Relaxed point defects in SnSiO3 (P2/c)

Each is one defect in a periodic cell, named by the atoms that it adds and removes. Nearby atoms may have rearranged, and its site needn't be the most stable one. Unless it was free, the lattice is the bulk crystal's, which may come from another functional.

P in place of one Si atom (O72PSi23Sn24, charge +1), loosely relaxed in r2SCAN:
120
Lattice="6.6861 0 -11.2013 11.4933 -6.9642 -0.0922 -11.4933 -6.9642 0.0922" pbc="T T T"
O 6.698 -13.91 -11.184
O 6.658 -6.923 -11.148
O 8.632 -8.647 -10.911
O 8.665 -1.69 -10.881
O 10.931 -10.005 -10.783
O 10.955 -3.049 -10.77
Si 3.458 -11.693 -10.654
Si 3.447 -4.755 -10.691
Sn 14.938 -8.176 -10.056
Si 7.671 -7.606 -10.081
O 2.661 -6.031 -10.091
O 14.183 -6.01 -10.101
Sn 3.457 -8.222 -9.992
Si -3.806 -7.604 -9.99
O 12.825 -8.345 -9.929
O 1.348 -8.347 -9.825
O 3.934 -10.676 -9.482
Si 11.826 -9.541 -9.488
O 3.878 -3.717 -9.537
Si 0.352 -9.546 -9.382
O 8.484 -6.453 -9.332
Sn 0.655 -6.09 -9.278
Sn 12.15 -6.061 -9.344
Sn 7.084 -3.784 -9.25
Sn 7.018 -10.755 -9.238
O -3.004 -6.439 -9.247
O 6.837 -8.553 -9.02
O 6.852 -1.581 -9.019
O 1.137 -3.837 -8.759
O 1.158 -10.795 -8.728
O 10.754 -8.905 -8.427
O -0.715 -8.9 -8.322
O 8.884 -10.81 -8.047
O 8.93 -3.847 -8.031
O 3.239 -8.535 -7.78
O 3.205 -1.58 -7.772
Sn 3.034 -10.736 -7.551
Sn 3.003 -3.801 -7.571
O 1.623 -6.405 -7.49
O 13.062 -6.437 -7.533
Sn 9.378 -6.102 -7.507
Si 9.68 -9.563 -7.381
Sn -2.124 -6.083 -7.419
O 6.1 -10.692 -7.31
Si -1.776 -9.562 -7.264
O 6.149 -3.707 -7.334
O 8.687 -8.367 -6.925
O -2.784 -8.373 -6.818
Sn 6.574 -8.211 -6.809
Si 13.845 -7.62 -6.798
O 7.341 -6.03 -6.779
Sn -4.901 -8.237 -6.723
Si 2.394 -7.583 -6.732
O -4.154 -6.032 -6.682
Si 6.595 -4.726 -6.153
Si 6.561 -11.715 -6.139
O -0.861 -10.043 -5.98
O 1.394 -8.626 -5.954
O -0.923 -3.092 -6
O 1.364 -1.726 -5.942
O 3.369 -6.948 -5.608
O 3.319 -0.025 -5.57
O 5.28 -12.225 -5.277
O 5.305 -5.2 -5.282
O 7.624 -3.895 -5.177
O 7.568 -10.88 -5.139
Si 0.164 -9.169 -5.043
Si 0.111 -2.246 -5.049
O 10.84 -7.92 -4.494
Si 4.346 -6.281 -4.503
Sn 11.553 -5.815 -4.504
O -0.634 -7.907 -4.393
Si -7.182 -6.316 -4.392
Sn 0.084 -5.724 -4.391
O 9.463 -5.632 -4.329
O -2.045 -5.604 -4.176
O 0.771 -10.121 -3.862
Si 8.508 -4.398 -3.895
O 0.597 -3.245 -3.868
O 5.162 -7.43 -3.756
Si -3.01 -4.375 -3.782
Sn 3.318 -10.177 -3.714
Sn -2.655 -7.892 -3.659
Sn 8.789 -7.871 -3.726
Sn 3.632 -3.176 -3.673
O -6.376 -7.459 -3.626
O 3.432 -12.35 -3.424
O 3.473 -5.364 -3.438
O -2.129 -10.139 -3.16
O -2.211 -3.151 -3.098
O 7.422 -5.019 -2.84
O -4.125 -5.013 -2.698
O 5.554 -3.113 -2.468
O 5.646 -10.137 -2.433
O -0.121 -12.368 -2.18
O -0.107 -5.404 -2.175
Sn -0.291 -10.17 -1.941
Sn -5.432 -7.952 -1.864
Sn 6.019 -7.754 -1.918
O 9.727 -7.498 -1.928
Sn -0.301 -3.192 -1.928
O -1.752 -7.514 -1.84
Si 6.349 -4.364 -1.796
O 2.748 -10.235 -1.696
P -5.147 -4.35 -1.719
O 2.786 -3.216 -1.718
O 5.34 -5.556 -1.362
O -6.096 -5.457 -1.279
O 3.974 -7.899 -1.239
Si 10.514 -6.32 -1.192
Sn 3.213 -5.691 -1.229
O -7.462 -7.872 -1.085
Si -0.976 -6.323 -1.112
Sn -8.278 -5.707 -1.101
Si 3.227 -9.173 -0.558
O -4.282 -3.899 -0.496
Si 3.257 -2.201 -0.541
O -4.251 -10.844 -0.42
O -1.989 -5.231 -0.402
O -1.964 -12.209 -0.338

P in place of one Si atom (O72PSi23Sn24, charge -1), loosely relaxed in r2SCAN:
120
Lattice="6.6861 0 -11.2013 11.4933 -6.9642 -0.0922 -11.4933 -6.9642 0.0922" pbc="T T T"
O 6.681 -13.887 -11.173
O 8.688 -8.681 -10.925
O 10.989 -10.022 -10.767
O 8.63 -1.695 -10.82
Si 3.438 -11.684 -10.666
Si 3.443 -4.737 -10.652
O 10.879 -3.116 -10.734
Sn 14.979 -8.193 -10.078
Si 7.73 -7.602 -10.141
O 14.198 -6.015 -10.098
Sn 3.415 -8.227 -9.979
Si -3.841 -7.584 -9.964
O 2.687 -6.013 -9.978
O 1.308 -8.369 -9.865
O 12.879 -8.347 -9.924
O 3.889 -10.655 -9.497
Si 11.868 -9.533 -9.482
O 3.9 -3.684 -9.502
Si 0.303 -9.552 -9.393
O 8.533 -6.443 -9.395
Sn 12.16 -6.096 -9.375
Sn 7.122 -10.73 -9.304
O -3.076 -6.411 -9.19
Sn 0.646 -6.056 -9.247
Sn 6.944 -3.713 -9.21
O 6.875 -8.528 -9.084
O 6.772 -1.527 -8.993
O 1.102 -10.793 -8.712
O 1.154 -3.818 -8.707
O 10.805 -8.844 -8.443
O -0.757 -8.861 -8.348
O 8.973 -10.763 -8.126
O 8.829 -3.765 -8.063
O 3.163 -8.567 -7.782
O 3.254 -1.56 -7.754
Sn 2.975 -10.775 -7.564
O 13.086 -6.436 -7.55
Sn 9.352 -6.031 -7.547
Sn 3.057 -3.772 -7.538
O 6.298 -10.535 -7.364
Si 9.72 -9.51 -7.41
O 1.527 -6.468 -7.43
Sn -2.148 -6.039 -7.383
Si -1.855 -9.492 -7.308
O 6.022 -3.695 -7.293
O 8.702 -8.326 -6.981
O -2.833 -8.281 -6.851
Sn 6.573 -8.221 -6.903
O 7.335 -5.97 -6.852
Si 13.856 -7.613 -6.8
Si 2.331 -7.64 -6.701
Sn -4.951 -8.064 -6.634
O -4.207 -5.933 -6.618
Si 6.55 -4.723 -6.155
Si 6.616 -11.519 -6.091
O -0.969 -9.996 -6.027
O -0.895 -3.047 -6.03
O 1.386 -1.726 -5.958
O 1.358 -8.708 -5.919
O 3.343 -13.912 -5.562
O 3.34 -7.003 -5.613
O 5.298 -5.287 -5.284
O 5.338 -11.727 -5.177
O 7.795 -10.761 -5.208
O 7.578 -3.896 -5.176
Si 0.079 -9.206 -5.048
Si 0.133 -2.229 -5.047
O 10.874 -7.918 -4.473
Si 4.343 -6.372 -4.507
Sn 11.619 -5.675 -4.464
O -0.641 -7.918 -4.361
Sn 0.164 -5.755 -4.351
O -1.929 -5.574 -4.254
O 9.496 -5.556 -4.319
Sn 3.988 -10.554 -4.1
O 0.5 -10.275 -3.906
P -8.05 -7.146 -3.855
Si 8.475 -4.373 -3.887
O 0.628 -3.268 -3.9
Sn 8.847 -7.86 -3.752
O 5.189 -7.539 -3.827
Si -2.903 -4.358 -3.805
O -6.524 -7.477 -3.671
Sn -2.702 -7.832 -3.647
Sn 3.566 -3.234 -3.631
O 3.278 -12.593 -3.366
O 3.477 -5.499 -3.405
O -2.242 -10.081 -3.114
O -2.117 -3.132 -3.089
O 7.398 -5.038 -2.851
O -3.992 -5.052 -2.793
O 5.602 -10.163 -2.572
O 5.47 -3.18 -2.449
O -0.121 -12.326 -2.156
O -0.125 -5.364 -2.158
Sn -0.329 -10.127 -1.958
Sn 6.027 -7.982 -2.017
O 9.719 -7.458 -1.925
Sn -0.228 -3.157 -1.937
Sn -5.563 -7.847 -1.829
O -1.798 -7.45 -1.838
Si -5.113 -4.434 -1.773
Si 6.307 -4.41 -1.805
O 2.685 -3.24 -1.691
O 2.795 -10.392 -1.649
O 3.997 -7.99 -1.279
O -6.16 -5.59 -1.345
O 5.363 -5.643 -1.344
Si 10.512 -6.289 -1.188
Sn 3.274 -5.85 -1.225
Si -0.978 -6.297 -1.098
O -7.482 -7.94 -1.008
Sn -8.335 -5.539 -1.034
Si 3.256 -9.274 -0.594
O -4.258 -3.941 -0.459
Si 3.199 -2.242 -0.515
O -4.288 -10.868 -0.432
O -1.966 -12.179 -0.335
O -1.946 -5.254 -0.284
O 0.039 -6.958 -0.032

P in place of one Si atom (O72PSi23Sn24, atomic moments summing to 0.4 μB), loosely relaxed in r2SCAN:
120
Lattice="6.6861 0 -11.2013 11.4933 -6.9642 -0.0922 -11.4933 -6.9642 0.0922" pbc="T T T"
O 6.652 -6.928 -11.166
O -4.811 -6.951 -11.068
O 8.643 -8.643 -10.906
O 8.654 -1.719 -10.88
O 10.927 -10.007 -10.797
Si 3.421 -4.758 -10.709
O 10.93 -3.11 -10.739
Si 3.409 -11.696 -10.617
Sn 14.94 -8.189 -10.065
Si 7.67 -7.6 -10.095
O 2.662 -6.038 -10.085
O 14.143 -6.014 -10.062
Sn 3.472 -8.264 -9.973
Si -3.809 -7.622 -9.987
O 12.832 -8.352 -9.949
O 1.359 -8.394 -9.847
O 3.839 -3.696 -9.568
O 3.874 -10.658 -9.458
Si 11.822 -9.542 -9.515
Si 0.349 -9.569 -9.38
Sn 7.062 -10.758 -9.28
O -2.994 -6.459 -9.261
O 8.464 -6.442 -9.333
Sn 0.641 -6.109 -9.313
Sn 12.117 -6.088 -9.333
Sn 7.089 -3.805 -9.249
O 6.839 -8.558 -9.039
O 6.851 -1.598 -9.014
O 1.116 -3.838 -8.767
O 1.131 -10.816 -8.694
O 10.763 -8.891 -8.447
O -0.713 -8.891 -8.337
O 8.915 -10.816 -8.087
O 8.935 -3.845 -8.053
O 3.224 -8.551 -7.766
O 3.198 -1.599 -7.788
Sn 2.975 -3.815 -7.6
Sn 2.991 -10.749 -7.515
O 13.03 -6.47 -7.527
O 1.603 -6.428 -7.502
Sn 9.386 -6.11 -7.505
O 6.155 -10.694 -7.351
Si 9.697 -9.568 -7.407
Sn -2.081 -6.095 -7.448
Si -1.771 -9.563 -7.28
O 6.167 -3.718 -7.328
O 8.689 -8.389 -6.944
O -2.777 -8.371 -6.841
Sn 6.576 -8.238 -6.826
Si 13.847 -7.636 -6.807
O 7.346 -6.051 -6.776
Sn -4.883 -8.23 -6.722
Si 2.378 -7.588 -6.726
O -4.102 -6.038 -6.719
Si 6.619 -11.718 -6.185
Si 6.615 -4.74 -6.148
O -0.867 -10.042 -6.002
O -0.895 -3.113 -6.041
O 1.393 -8.64 -5.942
O 1.394 -1.749 -5.927
O 3.369 -6.932 -5.625
O 3.354 -0.012 -5.629
O 5.349 -12.257 -5.342
O 5.319 -5.201 -5.278
O 7.608 -10.873 -5.177
O 7.668 -3.933 -5.184
Si 0.112 -2.264 -5.064
Si 0.15 -9.19 -5.042
O 10.83 -7.941 -4.543
Si 4.346 -6.278 -4.509
O -0.641 -7.916 -4.401
Si -7.157 -6.289 -4.447
Sn 0.1 -5.719 -4.371
Sn 11.778 -5.877 -4.291
O 9.55 -5.627 -4.279
O -2.02 -5.585 -4.192
O 0.718 -10.152 -3.859
Si 8.565 -4.405 -3.89
O 0.577 -3.275 -3.883
Sn 8.823 -7.762 -3.772
O 5.164 -7.426 -3.762
Si -2.992 -4.358 -3.797
Sn 3.484 -10.092 -3.686
Sn -2.668 -7.893 -3.674
Sn 3.657 -3.135 -3.662
O 3.501 -12.235 -3.552
O -6.43 -7.447 -3.619
O 3.469 -5.352 -3.455
O -2.141 -10.099 -3.157
O -2.213 -3.133 -3.102
O 7.456 -5.01 -2.836
O -4.12 -5.006 -2.741
O 5.623 -10.176 -2.458
O 5.56 -3.111 -2.48
O -0.106 -5.385 -2.166
O -0.172 -12.239 -2.06
Sn -0.287 -10.069 -1.938
Sn 6.02 -7.754 -1.924
O -1.776 -7.482 -1.857
O 9.76 -7.45 -1.95
Sn -0.33 -3.154 -1.949
Sn -5.466 -7.86 -1.837
P -5.185 -4.411 -1.754
Si 6.356 -4.361 -1.817
O 2.702 -10.211 -1.733
O 2.797 -3.259 -1.709
Sn -8.641 -5.942 -1.392
O 5.345 -5.564 -1.4
O -6.102 -5.536 -1.355
O 3.984 -7.919 -1.251
Sn 3.21 -5.696 -1.26
Si -0.985 -6.309 -1.12
Si 10.495 -6.281 -1.145
O -7.448 -7.921 -1.023
Si 3.22 -9.194 -0.577
O -4.324 -3.946 -0.524
Si 3.257 -2.246 -0.523
O -4.281 -10.858 -0.408
O -1.994 -5.224 -0.398
O -2.002 -12.233 -0.253

P in place of one Si atom (O72PSi23Sn24, charge +1), relaxed in HSE06:
120
Lattice="6.6861 0 -11.2013 11.4933 -6.9642 -0.0922 -11.4933 -6.9642 0.0922" pbc="T T T"
O 6.696 -13.912 -11.184
O 6.661 -6.927 -11.153
O 8.63 -8.643 -10.915
O 8.662 -1.683 -10.893
O 10.927 -9.992 -10.783
O 10.948 -3.039 -10.769
Si 3.454 -4.757 -10.683
Si 3.46 -11.697 -10.65
Sn 14.928 -8.173 -10.062
Si 7.673 -7.602 -10.085
O 2.668 -6.027 -10.076
O 14.186 -6.01 -10.091
Sn 3.445 -8.22 -9.996
Si -3.804 -7.601 -9.994
O 12.821 -8.334 -9.931
O 1.342 -8.339 -9.827
O 3.931 -10.675 -9.486
Si 11.824 -9.529 -9.493
O 3.884 -3.717 -9.536
Si 0.349 -9.538 -9.385
O -3.003 -6.436 -9.257
O 8.487 -6.448 -9.343
Sn 0.663 -6.083 -9.268
Sn 12.159 -6.053 -9.332
Sn 7.017 -10.742 -9.23
Sn 7.084 -3.774 -9.241
O 6.842 -8.543 -9.021
O 6.862 -1.576 -9.02
O 1.134 -3.822 -8.767
O 1.158 -10.783 -8.736
O 10.755 -8.904 -8.429
O -0.715 -8.9 -8.324
O 8.882 -10.796 -8.039
O 8.928 -3.837 -8.026
O 3.233 -8.524 -7.78
O 3.199 -1.57 -7.771
Sn 3.029 -10.724 -7.561
Sn 2.997 -3.782 -7.585
O 1.615 -6.402 -7.478
O 13.056 -6.438 -7.521
Sn 9.366 -6.097 -7.52
Si 9.683 -9.553 -7.38
Sn -2.136 -6.072 -7.43
O 6.105 -10.691 -7.304
Si -1.773 -9.555 -7.265
O 6.147 -3.709 -7.331
O 8.692 -8.357 -6.927
O -2.777 -8.366 -6.82
Sn 6.585 -8.205 -6.805
Si 13.843 -7.618 -6.792
O 7.336 -6.028 -6.788
Sn -4.888 -8.232 -6.717
Si 2.389 -7.578 -6.729
O -4.157 -6.03 -6.687
Si 6.592 -4.729 -6.156
Si 6.559 -11.717 -6.14
O -0.858 -10.031 -5.983
O -0.919 -3.076 -6.001
O 1.397 -8.621 -5.946
O 1.368 -1.719 -5.927
O 3.365 -6.942 -5.611
O 3.321 -0.023 -5.572
O 5.277 -12.229 -5.282
O 5.301 -5.205 -5.289
O 7.62 -3.909 -5.176
O 7.565 -10.893 -5.135
Si 0.166 -9.165 -5.043
Si 0.113 -2.243 -5.043
O 10.846 -7.92 -4.483
Si 4.345 -6.284 -4.507
Sn 11.539 -5.817 -4.51
O -0.627 -7.908 -4.384
Si -7.18 -6.318 -4.395
Sn 0.068 -5.727 -4.393
O 9.456 -5.643 -4.332
O -2.052 -5.615 -4.177
O 0.767 -10.115 -3.862
Si 8.508 -4.407 -3.898
O 0.594 -3.245 -3.868
O 5.16 -7.434 -3.767
Si -3.009 -4.384 -3.783
Sn 3.327 -10.191 -3.717
Sn 8.795 -7.878 -3.715
Sn 3.632 -3.183 -3.67
Sn -2.647 -7.903 -3.649
O -6.373 -7.465 -3.639
O 3.435 -12.362 -3.422
O 3.478 -5.368 -3.441
O -2.125 -10.152 -3.169
O -2.207 -3.164 -3.103
O 7.425 -5.019 -2.84
O -4.119 -5.012 -2.696
O 5.554 -3.126 -2.463
O 5.657 -10.147 -2.423
O -0.127 -12.379 -2.18
O -0.113 -5.415 -2.173
Sn -0.298 -10.186 -1.942
Sn -5.45 -7.965 -1.877
Sn 6.002 -7.758 -1.932
O 9.721 -7.5 -1.918
Sn -0.306 -3.208 -1.932
O -1.757 -7.517 -1.832
Si 6.353 -4.373 -1.796
O 2.746 -10.231 -1.697
P -5.136 -4.356 -1.715
O 2.787 -3.219 -1.717
O 5.344 -5.563 -1.367
O -6.078 -5.462 -1.273
O 3.967 -7.899 -1.246
Si 10.512 -6.323 -1.189
Sn 3.224 -5.698 -1.226
O -7.469 -7.877 -1.093
Si -0.978 -6.328 -1.109
Sn -8.249 -5.715 -1.096
Si 3.224 -9.17 -0.562
O -4.271 -3.913 -0.495
Si 3.253 -2.201 -0.546
O -4.248 -10.859 -0.421
O -1.982 -5.241 -0.388
O -1.961 -12.216 -0.328

P in place of one Si atom (O72PSi23Sn24, atomic moments summing to 0.4 μB), relaxed in HSE06:
120
Lattice="6.6861 0 -11.2013 11.4933 -6.9642 -0.0922 -11.4933 -6.9642 0.0922" pbc="T T T"
O 6.659 -6.933 -11.175
O -4.808 -6.951 -11.061
O 8.651 -8.622 -10.917
O 8.635 -1.729 -10.902
O 10.917 -9.993 -10.803
Si 3.438 -4.754 -10.697
O 10.931 -3.077 -10.747
Si 3.406 -11.692 -10.596
Sn 14.915 -8.176 -10.067
Si 7.678 -7.59 -10.102
O 2.679 -6.028 -10.063
O 12.811 -8.332 -9.965
Sn 3.454 -8.246 -9.973
Si -3.799 -7.624 -9.989
O 14.142 -6.004 -10.031
O 1.351 -8.377 -9.848
O 3.844 -3.688 -9.561
Si 11.811 -9.528 -9.526
O 3.858 -10.646 -9.448
Si 0.341 -9.55 -9.384
Sn 7.083 -10.736 -9.28
O -2.964 -6.473 -9.276
O 8.466 -6.428 -9.347
Sn 0.651 -6.095 -9.306
Sn 12.117 -6.077 -9.32
Sn 7.081 -3.788 -9.231
O 6.855 -8.546 -9.044
O 6.866 -1.586 -9.006
O 1.116 -3.815 -8.783
O 1.118 -10.794 -8.697
O 10.762 -8.88 -8.451
O -0.719 -8.877 -8.34
O 8.922 -10.798 -8.082
O 8.931 -3.825 -8.047
O 3.204 -8.539 -7.762
O 3.167 -1.584 -7.803
Sn 2.96 -3.798 -7.605
Sn 2.972 -10.721 -7.513
O 12.992 -6.474 -7.505
O 1.594 -6.416 -7.481
Sn -2.082 -6.088 -7.46
Sn 9.37 -6.097 -7.517
O 6.17 -10.678 -7.357
Si 9.701 -9.549 -7.405
Si -1.771 -9.545 -7.279
O 6.175 -3.702 -7.307
O 8.692 -8.371 -6.948
O -2.769 -8.356 -6.83
Sn 6.587 -8.23 -6.835
Si 13.833 -7.632 -6.807
O 7.337 -6.039 -6.79
Sn -4.87 -8.211 -6.717
Si 2.372 -7.577 -6.714
O -4.099 -6.024 -6.742
Si 6.623 -11.709 -6.198
Si 6.612 -4.737 -6.142
O -0.863 -10.02 -6.006
O -0.897 -3.076 -6.035
O 1.392 -8.619 -5.912
O 1.4 -1.744 -5.909
O 3.365 -0.016 -5.652
O 3.379 -6.936 -5.621
O 5.346 -12.258 -5.372
O 5.319 -5.207 -5.276
O 7.601 -10.875 -5.178
O 7.666 -3.949 -5.168
Si 0.148 -9.184 -5.03
Si 0.12 -2.255 -5.049
O 10.851 -7.934 -4.503
Si -7.141 -6.305 -4.476
Si 4.358 -6.291 -4.508
O -0.638 -7.917 -4.37
Sn 0.087 -5.74 -4.382
Sn 11.743 -5.856 -4.311
O 9.549 -5.626 -4.266
O -2.022 -5.591 -4.228
O 0.687 -10.167 -3.862
Si 8.558 -4.407 -3.876
O 0.579 -3.279 -3.887
Sn 8.839 -7.765 -3.751
O 5.191 -7.438 -3.777
Si -2.978 -4.363 -3.816
Sn 3.553 -10.127 -3.653
Sn -2.668 -7.902 -3.654
O -6.391 -7.452 -3.66
O 3.515 -12.278 -3.555
Sn 3.673 -3.174 -3.645
O 3.489 -5.387 -3.439
O -2.147 -10.104 -3.152
O -2.191 -3.148 -3.12
O 7.466 -5.02 -2.821
O -4.085 -5.008 -2.75
O 5.546 -3.157 -2.476
O 5.622 -10.229 -2.441
O -0.124 -5.405 -2.178
O -0.18 -12.246 -2.047
Sn -0.324 -3.183 -1.964
Sn -0.274 -10.069 -1.943
Sn 6.022 -7.753 -1.926
O 9.736 -7.436 -1.922
O 2.681 -10.179 -1.752
Sn -5.495 -7.825 -1.839
O -1.802 -7.481 -1.833
Si 6.358 -4.38 -1.806
P -5.144 -4.448 -1.744
O 2.787 -3.295 -1.7
Sn -8.82 -6.082 -1.535
O 5.368 -5.599 -1.384
O 3.991 -7.924 -1.268
O -6.018 -5.591 -1.334
Sn 3.232 -5.726 -1.248
O -7.502 -7.935 -1.097
Si -0.989 -6.314 -1.114
Si 10.488 -6.279 -1.122
Si 3.214 -9.191 -0.592
O -4.285 -3.949 -0.531
Si 3.239 -2.258 -0.541
O -4.277 -10.874 -0.403
O -1.973 -5.226 -0.372
O -1.997 -12.24 -0.21

P in place of one Si atom (O72PSi23Sn24, charge -1), loosely relaxed in HSE06:
120
Lattice="6.6861 0 -11.2013 11.4933 -6.9642 -0.0922 -11.4933 -6.9642 0.0922" pbc="T T T"
O 6.66 -13.897 -11.2
O 8.628 -1.682 -10.949
O 11.023 -10.041 -10.81
O 8.736 -8.77 -10.827
O 10.916 -3.025 -10.766
Si 3.42 -11.631 -10.696
O 3.451 -3.314 -10.658
O 2.525 -5.949 -10.32
O 14.128 -5.918 -10.178
Si 3.725 -4.823 -10.222
Si 7.762 -7.655 -10.126
O 12.89 -8.354 -9.951
Sn 3.391 -8.129 -10.017
Si -3.821 -7.6 -10.035
O 1.301 -8.305 -9.883
Sn 3.591 -1.426 -9.879
O 3.89 -10.598 -9.535
Si 11.913 -9.57 -9.514
Si 0.32 -9.496 -9.397
O 8.536 -6.464 -9.401
Sn 12.228 -6.231 -9.431
Sn 0.641 -5.998 -9.395
O -3.017 -6.444 -9.285
Sn 7.03 -10.732 -9.242
Sn 7.049 -3.79 -9.213
O 6.863 -8.531 -9.062
O 6.856 -1.586 -9.062
O 1.18 -3.877 -8.766
O 1.112 -10.715 -8.71
O 4.178 -4.82 -8.661
O 10.831 -8.936 -8.457
O -0.753 -8.824 -8.359
O 8.909 -10.771 -8.08
O 8.944 -3.806 -8.092
O 3.157 -8.528 -7.785
O 3.157 -1.867 -7.688
Sn 2.96 -10.727 -7.624
O 13.105 -6.609 -7.612
O 1.603 -6.379 -7.559
Sn 9.416 -6.045 -7.583
Sn -2.151 -6.071 -7.456
Si 9.718 -9.532 -7.422
O 6.14 -10.59 -7.313
Si -1.805 -9.503 -7.312
O 6.267 -3.54 -7.252
Sn 2.837 -4.086 -7.244
O 8.728 -8.32 -7.005
O -2.834 -8.341 -6.862
Sn 6.614 -8.166 -6.878
O 7.367 -5.936 -6.872
Sn -4.956 -8.217 -6.774
Si 13.87 -7.76 -6.816
Si 2.334 -7.557 -6.755
O -4.158 -5.946 -6.741
Si 6.564 -11.653 -6.165
Si 6.632 -4.677 -6.159
O -0.91 -9.972 -6.025
O -0.924 -3.043 -6.012
O 1.323 -8.542 -5.926
O 1.361 -1.692 -5.795
O 3.331 -6.882 -5.67
O 3.404 -0.078 -5.696
O 5.256 -12.18 -5.356
O 5.319 -5.199 -5.353
O 7.55 -10.847 -5.135
O 7.633 -3.894 -5.135
Si 0.094 -9.131 -5.041
Si 0.072 -2.234 -4.993
Si 4.335 -6.257 -4.565
Si -7.182 -6.311 -4.49
Sn 11.561 -5.781 -4.504
O -0.693 -7.879 -4.362
O 10.806 -7.905 -4.445
Sn -0.004 -5.673 -4.337
O 9.471 -5.612 -4.331
O -2.117 -5.588 -4.147
O 0.606 -10.146 -3.89
Si 8.508 -4.403 -3.862
Sn 3.542 -10.182 -3.772
O 5.123 -7.431 -3.835
O 0.468 -3.263 -3.811
Sn 8.772 -7.845 -3.724
O -6.355 -7.425 -3.706
Si -3.11 -4.378 -3.729
Sn 3.693 -3.129 -3.662
O 3.365 -12.375 -3.57
Sn -2.702 -7.854 -3.604
O 3.501 -5.335 -3.486
O -2.17 -10.14 -3.105
O -2.291 -3.142 -3.074
O 7.417 -5.059 -2.843
O 5.43 -10.217 -2.739
O -4.221 -5.003 -2.694
O 5.549 -3.135 -2.527
O -0.154 -12.371 -2.192
O -0.229 -5.381 -2.129
Sn -0.313 -10.163 -1.955
Sn 5.968 -7.86 -2.009
Sn -5.494 -7.743 -1.871
O 9.643 -7.455 -1.901
Sn -0.461 -3.203 -1.874
O -1.819 -7.498 -1.78
Si 6.336 -4.362 -1.83
O 2.794 -10.285 -1.721
P -5.255 -4.229 -1.657
O 2.798 -3.276 -1.716
O 5.343 -5.564 -1.382
O -6.248 -5.485 -1.431
O 3.969 -7.949 -1.265
Sn -8.355 -5.693 -1.252
Sn 3.233 -5.669 -1.271
O -7.515 -7.902 -1.165
Si 10.468 -6.288 -1.187
Si -0.965 -6.374 -1.032
Si 3.28 -9.245 -0.571
Si 3.237 -2.21 -0.575
O -4.254 -10.778 -0.494
O -1.965 -12.14 -0.346
O 0.175 -7.085 -0.131
O -1.811 -5.413 -0.038

Bi in place of one Sn atom (BiO72Si24Sn23, charge +1), loosely relaxed in r2SCAN:
120
Lattice="6.6861 0 -11.2013 11.4933 -6.9642 -0.0922 -11.4933 -6.9642 0.0922" pbc="T T T"
O 6.681 -13.917 -11.179
O 8.659 -8.687 -10.877
O 8.644 -1.717 -10.892
O 10.955 -10.035 -10.8
O 10.936 -3.052 -10.771
Si 3.457 -11.688 -10.645
Si 3.448 -4.719 -10.641
Sn 14.938 -8.188 -10.08
Si 7.679 -7.622 -10.107
O 14.191 -6.001 -10.068
Sn 3.439 -8.197 -9.994
Si -3.828 -7.638 -10.009
O 2.671 -5.996 -9.975
O 1.312 -8.3 -9.854
O 12.826 -8.336 -9.933
O 3.951 -10.661 -9.485
Si 11.831 -9.541 -9.508
O 3.916 -3.694 -9.478
Si 0.333 -9.514 -9.401
O 8.461 -6.452 -9.35
Sn 12.158 -6.062 -9.356
Sn 6.913 -10.719 -9.263
O -3.011 -6.465 -9.267
Sn 0.677 -6.07 -9.288
Sn 7.048 -3.818 -9.259
O 6.815 -8.55 -9.044
O 6.828 -1.607 -9.037
O 1.147 -10.747 -8.732
O 1.137 -3.823 -8.745
O 10.738 -8.907 -8.464
O -0.74 -8.849 -8.346
O 8.901 -3.82 -8.072
O 8.909 -10.858 -8.033
O 3.175 -8.51 -7.788
O 3.208 -1.572 -7.77
Sn 3.007 -10.727 -7.542
O 13.037 -6.448 -7.529
Sn 9.376 -6.091 -7.536
Sn 3 -3.762 -7.548
Si 9.689 -9.568 -7.402
O 1.434 -6.476 -7.41
Bi -2.173 -6.093 -7.393
O 6.069 -10.66 -7.319
Si -1.801 -9.543 -7.307
O 6.148 -3.681 -7.302
O 8.682 -8.38 -6.967
O -2.8 -8.33 -6.859
Sn 6.577 -8.186 -6.813
Si 13.842 -7.613 -6.793
O 7.338 -6.017 -6.805
Sn -4.969 -8.325 -6.749
Si 2.32 -7.608 -6.701
O -4.204 -6.009 -6.692
Si 6.537 -11.667 -6.141
Si 6.592 -4.734 -6.139
O -0.913 -10.034 -6.026
O -0.898 -3.095 -6.038
O 1.396 -8.706 -5.904
O 1.383 -1.734 -5.931
O 3.32 -6.925 -5.626
O 3.334 -0.005 -5.589
O 5.281 -12.203 -5.273
O 5.309 -5.247 -5.288
O 7.575 -10.835 -5.188
O 7.611 -3.897 -5.165
Si 0.113 -2.247 -5.055
Si 0.109 -9.204 -5.043
O 10.841 -7.925 -4.509
Si 4.323 -6.31 -4.51
Sn 11.619 -5.726 -4.458
O -0.654 -7.907 -4.423
Si -7.168 -6.322 -4.395
O -1.97 -5.524 -4.402
Sn 0.161 -5.701 -4.291
O 9.507 -5.575 -4.327
O 0.57 -10.227 -3.873
Si 8.507 -4.383 -3.878
O 0.57 -3.271 -3.879
Sn 8.812 -7.835 -3.768
O 5.113 -7.49 -3.778
Si -2.977 -4.371 -3.845
Sn 3.68 -10.152 -3.671
Sn -2.684 -7.903 -3.661
O -6.348 -7.486 -3.674
Sn 3.682 -3.178 -3.656
O 3.481 -12.359 -3.415
O 3.486 -5.379 -3.434
O -2.19 -3.13 -3.155
O -2.195 -10.092 -3.123
O -4.023 -5.05 -2.778
O 7.431 -5.037 -2.835
O 5.565 -10.125 -2.5
O 5.548 -3.142 -2.466
O -0.125 -12.35 -2.155
O -0.183 -5.359 -2.161
Sn 6.03 -7.861 -1.961
Sn -0.302 -10.158 -1.933
Sn -5.456 -7.86 -1.852
O -1.785 -7.476 -1.86
O 9.73 -7.492 -1.948
Sn -0.351 -3.141 -1.938
Si 6.348 -4.385 -1.794
O 2.765 -10.215 -1.734
Si -5.114 -4.396 -1.737
O 2.769 -3.25 -1.728
O 5.355 -5.587 -1.353
O -6.109 -5.592 -1.273
O 3.996 -7.913 -1.219
Si 10.506 -6.316 -1.194
Sn 3.248 -5.729 -1.221
O -7.492 -7.908 -1.115
Si -1.001 -6.318 -1.093
Sn -8.23 -5.717 -1.129
Si 3.239 -9.197 -0.564
Si 3.237 -2.228 -0.562
O -4.259 -10.856 -0.412
O -4.236 -3.897 -0.444
O -1.969 -12.219 -0.324
O -1.965 -5.277 -0.277
O 0.014 -6.974 -0.019
